Relaxed structures from a DFT study of these cases:
- rutile TiO2 with 1 Sc for Ti and 1 interstitial Li in 8 formula units; lowest arrangement found, stress-free
- anatase TiO2 with 1 Sc for Ti and 1 interstitial Li in 8 formula units; lowest arrangement found, stress-free

They can include metastable forms, forms that only their symmetry keeps from distorting, and reference structures, such as a clean host or a free molecule. Many lattices were held, and may come from another functional. Learned potentials proposed many of the starting structures, and made any amorphous part.

A crystal, started in the rutile structure (1 Li, 16 O, 1 Sc and 7 Ti atoms), loosely relaxed in PBEsol with the lattice free:
25
Lattice="4.5586 4.6636 -0.0048 4.6714 -4.7774 0.001 -4.6125 0.0607 -5.9366" pbc="T T T"
O -1.36 -1.454 -5.907
Ti -0.211 0.015 -5.903
O 1.302 1.423 -5.936
O 3.644 0.749 -4.679
O 0.985 -0.906 -4.646
Ti 2.237 -2.308 -4.526
O -0.965 0.845 -4.471
Ti 2.379 2.117 -4.538
O 0.934 3.774 -4.511
O 1.352 -3.306 -3.19
O 3.3 -1.514 -3.19
Ti 4.762 -0.214 -2.985
O 1.369 1.389 -3.037
O 3.254 3.113 -3.044
Ti -0.082 0.023 -2.942
Sc 2.331 -2.375 -1.597
O 5.625 -0.968 -1.559
O 0.929 -0.877 -1.593
O 3.686 0.748 -1.594
Ti 2.413 2.185 -1.604
O 3.701 -4.004 -1.534
Li 6.927 -0.155 -0.287
O 1.407 1.376 -0.121
O 3.259 3.094 -0.131
Ti 0.242 -0.1 -0.021

A crystal, started in the rutile structure (1 Li, 16 O, 1 Sc and 7 Ti atoms), relaxed in PBEsol with the lattice free:
25
Lattice="4.6817 4.8158 -0.0063 4.5535 -4.6869 -0.0091 -4.6077 -0.0663 -5.8989" pbc="T T T"
O -1.381 -1.467 -5.892
Ti -4.343 0.129 -5.89
Li 2.333 0.092 -5.861
O 1.382 1.655 -5.887
O 1.025 -0.779 -4.601
O -0.978 0.939 -4.525
Ti 2.322 -2.27 -4.41
O 3.66 0.946 -4.449
Ti 2.319 2.419 -4.361
O 1.049 3.978 -4.385
O 1.347 -3.124 -2.964
O 3.274 -1.406 -2.96
Ti 4.569 0.008 -2.957
O 3.311 3.317 -2.962
Sc 0.028 0.084 -2.949
O 1.424 1.646 -2.946
Ti 2.185 -2.363 -1.465
O 5.603 -0.689 -1.469
O 3.678 0.973 -1.529
Ti 2.468 2.527 -1.5
O 1.017 -0.799 -1.378
O 3.565 -3.777 -1.303
O 5.971 -3.083 -0.023
Ti 4.376 -0.011 -0.011
O 3.337 3.29 -0.014

A crystal, started in the rutile structure (1 Li, 16 O, 1 Sc and 7 Ti atoms), relaxed in r2SCAN+rVV10 with the lattice free:
25
Lattice="4.648 4.7849 -0.0064 4.5517 -4.6868 -0.0093 -4.5898 -0.051 -5.9202" pbc="T T T"
O -1.365 -1.46 -5.908
Ti -0.226 -0.05 -5.927
Ti -4.332 0.115 -5.913
Li 2.323 0.084 -5.899
O 1.362 1.635 -5.911
O 1.032 -0.776 -4.616
O -0.985 0.936 -4.536
O 3.638 0.925 -4.465
Ti 2.331 -2.25 -4.431
Ti 2.303 2.403 -4.387
O 1.035 3.96 -4.398
O 1.335 -3.13 -2.971
O 3.269 -1.417 -2.965
Ti 4.581 0.04 -2.966
Sc 0.023 0.076 -2.959
O 1.404 1.638 -2.955
O 3.292 3.283 -2.97
Ti 2.202 -2.358 -1.477
O 5.592 -0.702 -1.471
O 3.653 0.954 -1.531
Ti 2.424 2.508 -1.512
O 1.022 -0.804 -1.385
O 3.555 -3.785 -1.308
O 5.952 -3.099 -0.021
O 3.321 3.275 -0.012

A crystal, started in the rutile structure (LiScTi7O16), relaxed in LDA with the lattice free:
{"group": "P-1", "cell": {"a": 6.488, "b": 6.589, "c": 7.416, "alpha": 115.47, "beta": 114.95, "gamma": 91.71}, "sites": [["Li", "1a", 0, 0, 0], ["O", "2i", 0.0133, 0.6938, 0.4979], ["O", "2i", 0.0683, 0.8944, 0.2467], ["O", "2i", 0.1598, 0.3388, 0.2206], ["O", "2i", 0.2412, 0.5596, 0.002], ["O", "2i", 0.272, 0.9445, 0.0015], ["O", "2i", 0.3175, 0.1361, 0.7419], ["O", "2i", 0.4287, 0.6162, 0.7653], ["O", "2i", 0.483, 0.8107, 0.4977], ["Sc", "1h", 0.5, 0.5, 0.5], ["Ti", "1b", 0, 0, 0.5], ["Ti", "2i", 0.1236, 0.6363, 0.7486], ["Ti", "2i", 0.2673, 0.2841, 0.9992], ["Ti", "2i", 0.3778, 0.8891, 0.2567]]}
